Relaxed point defects in Cu2SiO3 (P41)

Each is one defect in a periodic cell, named by the atoms that it adds and removes. Nearby atoms may have rearranged, and its site needn't be the most stable one. Unless it was free, the lattice is the bulk crystal's, which may come from another functional.

One interstitial O atom (Cu16O25Si8, charge -2), loosely relaxed in r2SCAN:
49
Lattice="0 0 -9.6229 0 9.1934 -4.8115 9.1934 0 -4.8115" pbc="T T T"
O 6.693 8.729 -16.978
Si 5.137 8.442 -16.567
Cu 8.135 7.702 -16.445
O 8.978 4.466 -16.154
O 4.931 8.823 -14.992
Cu 5.623 3.361 -13.607
O 8.743 2.333 -13.355
O 7.073 4.371 -13.169
Si 8.624 3.92 -12.991
Cu 7.693 0.955 -12.746
O 4.105 9.144 -12.57
Cu 6.114 5.65 -12.27
O 6.723 8.883 -12.111
Cu 8.092 7.76 -11.585
Si 5.227 8.53 -11.576
O 9.012 4.154 -11.425
O 5.129 6.933 -11.42
O 2.261 4.483 -11.228
Cu 3.723 5.729 -11.09
O 0.419 6.842 -11.066
Si 1.027 5.385 -10.475
Cu 3.289 3.349 -10.231
Cu 1.417 8.208 -10.244
O 2.389 0.34 -9.749
O 2.289 6.34 -9.63
Si 3.935 0.512 -9.268
O 4.307 2.092 -9.308
Cu 0.984 1.382 -9.175
O 0.439 4.809 -9.021
Cu 5.718 3.181 -8.821
O 8.817 2.483 -8.354
O 7.054 4.377 -8.38
Si 8.634 4.083 -8.029
Cu 2.791 5.875 -7.891
Cu 7.694 1.144 -7.83
Cu 5.907 5.671 -7.77
O 4.709 6.929 -7.226
O 2.303 5.11 -6.125
O 0.282 6.763 -6.132
Si 0.72 5.227 -5.786
Cu 1.332 8.168 -5.567
Cu 3.268 3.772 -5.352
O 4.98 0.027 -5.328
O 2.386 0.52 -4.886
O 4.169 2.411 -4.519
Si 3.897 0.814 -4.417
Cu 0.97 1.476 -4.24
O 0.413 4.916 -4.23
O 4.182 0.331 -2.901

One interstitial O atom (Cu16O25Si8, charge -1, atomic moments summing to 1 μB), loosely relaxed in r2SCAN:
49
Lattice="0 0 -9.6229 0 9.1934 -4.8115 9.1934 0 -4.8115" pbc="T T T"
O 6.69 8.709 -16.993
Si 5.121 8.439 -16.617
Cu 8.109 7.686 -16.409
O 9.003 4.483 -16.163
O 4.885 8.737 -15.033
Cu 5.632 3.383 -13.652
O 8.727 2.341 -13.365
O 7.077 4.405 -13.213
Si 8.616 3.924 -12.991
Cu 7.675 0.952 -12.767
O 4.091 9.056 -12.598
Cu 6.157 5.666 -12.248
O 6.715 8.867 -12.142
Cu 8.09 7.761 -11.606
Si 5.23 8.512 -11.584
O 8.977 4.158 -11.421
O 5.156 6.911 -11.353
O 2.299 4.514 -11.108
O 0.392 6.861 -10.961
Cu 3.741 5.752 -10.913
Si 0.987 5.368 -10.465
Cu 3.293 3.304 -10.166
Cu 1.469 8.161 -10.154
O 2.373 0.344 -9.758
O 2.298 6.444 -9.623
Si 3.928 0.453 -9.288
O 4.343 2.026 -9.321
Cu 0.975 1.391 -9.177
O 0.475 4.817 -8.989
Cu 5.745 3.113 -8.805
O 7.052 4.35 -8.358
O 8.833 2.48 -8.318
Si 8.638 4.082 -8.037
Cu 2.839 5.983 -7.885
Cu 7.691 1.139 -7.829
Cu 5.892 5.661 -7.826
O 4.678 6.941 -7.37
O 2.277 5.11 -6.182
O 0.282 6.767 -6.16
Si 0.702 5.23 -5.8
Cu 1.325 8.173 -5.584
O 4.969 0.054 -5.361
Cu 3.252 3.788 -5.392
O 2.382 0.533 -4.889
O 4.157 2.445 -4.541
Si 3.905 0.849 -4.44
Cu 0.988 1.497 -4.212
O 0.417 4.918 -4.237
O 4.189 0.362 -2.925

One interstitial Cu atom (Cu17O24Si8, charge +1), relaxed in r2SCAN:
49
Lattice="0 0 -9.6229 0 9.1934 -4.8115 9.1934 0 -4.8115" pbc="T T T"
O 6.736 8.737 -17.176
Cu 8.054 7.705 -16.408
O 8.965 4.163 -15.947
O 4.864 8.861 -15.244
Cu 5.681 3.108 -13.728
O 8.857 2.452 -13.106
Cu 7.762 1.013 -12.759
O 6.877 4.162 -12.817
Si 8.493 3.971 -12.676
Cu 5.811 5.596 -12.471
O 4.649 7.018 -12.368
O 6.802 8.581 -12.275
Si 5.209 8.517 -11.981
Cu 3.377 6.133 -11.369
Cu 8.107 7.634 -11.391
O 8.872 4.278 -11.134
O 0.227 6.796 -10.784
O 2.184 5.095 -10.43
Cu 1.331 8.228 -10.43
O 4.881 8.779 -10.42
Si 0.569 5.289 -10.287
Cu 3.338 3.705 -10.114
Cu 5.281 5.31 -10.101
O 4.449 2.256 -9.907
O 2.41 0.551 -9.815
Si 4.001 0.722 -9.559
Cu 1.064 1.545 -9.051
Cu 5.769 3.182 -9.023
O 0.121 5.056 -8.75
O 8.931 2.285 -8.238
O 7.049 4.117 -8.104
O 4.401 0.438 -8.013
Cu 7.865 0.835 -7.864
Si 8.644 3.836 -7.875
Cu 6.007 5.583 -7.783
O 4.833 6.932 -7.429
Si 5.174 8.51 -7.171
Cu 3.49 5.988 -6.618
O 2.214 4.978 -5.799
O 0.304 6.811 -5.725
Si 0.654 5.247 -5.463
Cu 3.284 3.557 -5.376
Cu 1.36 8.276 -5.37
O 2.392 0.472 -5.2
O 4.426 2.161 -5.045
Si 3.953 0.631 -4.778
Cu 1.077 1.417 -4.328
O 0.382 4.847 -3.915
O 4.184 0.262 -3.218

Cu in place of one O atom (Cu17O23Si8, charge +1), loosely relaxed in r2SCAN:
48
Lattice="0 0 -9.6229 0 9.1934 -4.8115 9.1934 0 -4.8115" pbc="T T T"
O 6.732 8.894 -17.096
Si 5.197 8.659 -16.629
Cu 8.069 7.783 -16.488
O 8.836 4.254 -16.118
O 4.965 9.116 -15.089
Cu 1.576 8.081 -14.601
Cu 5.791 3.04 -14.05
O 8.912 2.494 -13.24
O 6.928 4.213 -13.207
Si 8.523 4.039 -12.906
Cu 5.813 5.638 -12.89
Cu 7.787 1.112 -12.781
O 4.668 7.057 -12.566
O 6.819 8.55 -11.951
Si 5.19 8.451 -11.918
Cu 3.379 6.036 -11.701
O 8.816 4.397 -11.353
Cu 8.245 7.661 -11.221
O 0.276 6.84 -10.986
O 2.159 5.027 -10.765
Si 0.58 5.317 -10.514
Cu 1.26 8.3 -10.449
O 4.588 8.536 -10.389
Cu 3.119 3.647 -10.065
O 4.204 2.317 -9.448
O 2.573 0.256 -9.067
Si 4.133 0.696 -9.131
Cu 5.614 3.319 -8.868
O 0.23 5.084 -8.95
Cu 1.176 1.421 -8.73
O 7.008 4.387 -8.387
O 8.641 2.299 -8.312
Si 8.524 3.9 -8.039
Cu 7.624 0.92 -7.674
Cu 6.016 5.774 -7.703
Cu 5.123 1.595 -7.195
O 4.857 7.084 -7.145
Cu 3.534 5.985 -6.537
O 2.237 4.793 -6.03
O 0.512 6.786 -5.734
Cu 3.363 3.41 -5.622
Si 0.708 5.175 -5.623
O 4.511 1.961 -5.281
O 2.283 0.52 -5.012
Si 3.869 0.518 -4.711
Cu 0.865 1.415 -4.263
O 0.44 4.68 -4.104
O 4.212 0.359 -3.146

Cu in place of one O atom (Cu17O23Si8, charge -3), loosely relaxed in r2SCAN:
48
Lattice="0 0 -9.6229 0 9.1934 -4.8115 9.1934 0 -4.8115" pbc="T T T"
Cu 8.399 7.87 -16.577
O 8.762 4.359 -16.374
O 6.906 9.144 -16.377
Si 5.338 8.803 -16.346
O 4.507 9.108 -14.993
Cu 5.748 3.144 -13.977
Cu 0.365 8.159 -14.021
O 7.039 4.206 -13.232
Cu 8.277 0.636 -13.08
O 9.055 2.439 -13.073
Si 8.642 3.964 -12.96
Cu 5.924 5.567 -12.694
O 4.801 6.931 -12.172
O 6.823 8.655 -12.165
Si 5.251 8.474 -11.82
O 8.938 4.548 -11.479
Cu 3.51 5.745 -11.54
Cu 8.408 7.946 -11.41
O 2.182 4.585 -11.004
O 0.573 6.762 -10.99
Cu 2.192 2.442 -10.783
Si 0.698 5.163 -10.7
Cu 1.508 8.182 -10.268
O 4.891 8.684 -10.237
O 4.279 2.491 -9.554
Si 3.744 1.002 -9.162
Cu 5.654 3.575 -9.147
O 0.31 4.92 -9.142
O 7.1 4.67 -8.763
Cu 1.505 1.169 -8.732
O 8.581 2.465 -8.721
Si 8.544 4.004 -8.336
Cu 7.923 0.957 -7.856
Cu 6.213 6.005 -7.88
O 4.397 0.435 -7.734
O 5.119 7.195 -7.015
Cu 3.757 6.058 -6.569
O 2.365 4.917 -6.188
O 0.68 6.919 -5.928
Si 0.837 5.333 -5.775
Cu 3.384 3.501 -5.642
O 4.425 2.101 -5.09
O 2.446 0.359 -4.648
Si 4.049 0.595 -4.573
O 0.559 4.843 -4.254
O 4.582 0.482 -3.061
Cu 1.377 1.05 -3.08
Cu 0.25 0.902 -1.057

Cu in place of one O atom (Cu17O23Si8, charge -2, atomic moments summing to 0.8 μB), loosely relaxed in r2SCAN:
48
Lattice="0 0 -9.6229 0 9.1934 -4.8115 9.1934 0 -4.8115" pbc="T T T"
Si 5.266 8.759 -16.468
O 6.863 9.055 -16.456
Cu 8.295 7.823 -16.375
O 8.748 4.313 -16.326
O 4.453 9.02 -15.093
Cu 5.782 3.163 -14.04
Cu 0.513 8.334 -13.822
O 7.097 4.188 -13.277
O 9.167 2.488 -13
Si 8.696 4.021 -12.959
Cu 8.293 0.764 -12.762
Cu 5.975 5.549 -12.736
O 4.848 6.911 -12.209
O 6.867 8.621 -12.06
Si 5.266 8.449 -11.836
Cu 3.529 5.75 -11.606
O 8.919 4.687 -11.498
O 2.199 4.604 -11.062
O 0.567 6.754 -11.071
Cu 8.37 7.962 -11.147
Cu 2.342 2.47 -10.865
Si 0.715 5.155 -10.729
Cu 1.502 8.208 -10.364
O 4.847 8.697 -10.282
O 4.207 2.408 -9.668
Si 3.733 0.905 -9.239
Cu 5.585 3.46 -9.164
O 0.375 4.952 -9.152
Cu 1.535 1.34 -8.7
O 7.034 4.506 -8.685
O 8.614 2.363 -8.64
Si 8.507 3.91 -8.271
Cu 6.105 5.884 -7.919
O 4.461 0.391 -7.838
Cu 7.917 0.907 -7.757
O 5.029 7.18 -7.205
Cu 3.688 6.082 -6.621
O 2.316 4.989 -6.094
Si 0.788 5.367 -5.672
Cu 3.36 3.559 -5.614
O 0.599 6.963 -5.621
O 4.438 2.142 -5.165
O 2.422 0.42 -4.756
Si 4.024 0.645 -4.65
O 0.496 4.736 -4.217
Cu 1.397 1.221 -3.221
O 4.567 0.531 -3.133
Cu 0.501 0.863 -1.134

One Cu vacancy (Cu31O48Si16, charge -1), loosely relaxed in r2SCAN:
95
Lattice="-9.1934 -9.1934 0 9.1934 -9.1934 0 0 -9.1934 9.6229" pbc="T T T"
Si -5.303 -8.576 0.279
Si 3.967 -8.565 0.3
Cu 1.038 -7.771 0.526
Cu -3.503 -15.191 0.609
Cu -3.527 -6.008 0.608
O 0.336 -13.491 0.691
O 0.351 -4.269 0.669
O -0.37 -6.792 1.141
O -0.366 -16.03 1.158
O -2.19 -14.069 1.184
O -2.19 -4.897 1.177
Si -0.647 -14.516 1.516
Si -0.643 -5.236 1.503
Cu -1.402 -17.369 1.737
Cu -1.44 -8.164 1.719
Cu -3.207 -12.714 1.812
Cu 5.971 -12.73 1.806
O 4.254 -8.858 1.867
O -4.946 -8.838 1.859
O -2.417 -9.573 2.338
O 6.78 -9.591 2.331
O -4.321 -11.383 2.368
O 4.867 -11.393 2.37
Si -3.984 -9.83 2.68
Si 5.232 -9.85 2.701
Cu -1.041 -19.834 2.929
Cu -1.049 -10.641 2.927
Cu -5.676 -12.415 3.002
Cu 3.502 -12.415 3.005
O -0.378 -14.14 3.09
O -0.353 -4.947 3.072
O 0.372 -20.813 3.549
O -7.007 -13.524 3.578
O 2.175 -13.516 3.587
O 0.364 -11.613 3.554
Si -8.551 -13.173 3.911
Si 0.621 -13.179 3.901
Cu 1.434 -19.437 4.131
Cu 1.43 -10.244 4.142
Cu -5.98 -14.889 4.208
Cu 3.204 -14.882 4.207
O -4.263 -9.554 4.259
O 4.934 -9.566 4.269
O 2.41 -18.026 4.752
O -4.874 -16.22 4.777
O 4.316 -16.21 4.781
O 2.417 -8.834 4.753
Si -5.218 -17.765 5.116
Si 3.967 -17.757 5.102
Cu 1.038 -16.963 5.335
Cu 1.041 -7.774 5.344
Cu -3.514 -15.189 5.413
Cu 5.677 -15.182 5.414
O 0.357 -22.66 5.477
O 0.352 -13.46 5.481
O -0.374 -6.789 5.944
O -0.368 -15.984 5.964
O -2.186 -14.084 5.995
O 7.01 -14.076 5.983
Si -0.639 -23.622 6.323
Si -0.639 -14.427 6.32
Cu -1.424 -17.362 6.544
Cu -1.435 -8.163 6.535
Cu -3.221 -12.725 6.62
Cu 5.977 -12.718 6.624
O -4.915 -18.042 6.678
O 4.258 -18.045 6.671
O -2.419 -9.576 7.146
O -4.314 -20.574 7.195
O -2.402 -18.772 7.156
O -4.329 -11.391 7.183
Si -3.962 -19.029 7.542
Si 5.221 -19.041 7.511
Cu -1.042 -10.634 7.739
Cu 3.502 -21.613 7.829
Cu -1.044 -19.839 7.761
Cu 3.506 -12.395 7.832
O -0.362 -23.325 7.884
O -0.355 -14.134 7.888
O 2.174 -22.715 8.406
O 0.359 -20.82 8.394
O 2.181 -13.52 8.394
O 0.364 -11.611 8.362
Si 0.638 -13.159 8.724
Si 0.628 -22.385 8.76
Cu 1.427 -10.218 8.943
Cu 1.427 -19.444 8.96
Cu -5.957 -14.878 9.008
Cu 3.215 -14.877 9.025
O 4.924 -18.756 9.078
O -4.231 -18.732 9.101
O -6.811 -18.027 9.529
O 2.409 -18.028 9.562
O -4.877 -16.222 9.584
O 4.316 -16.215 9.594
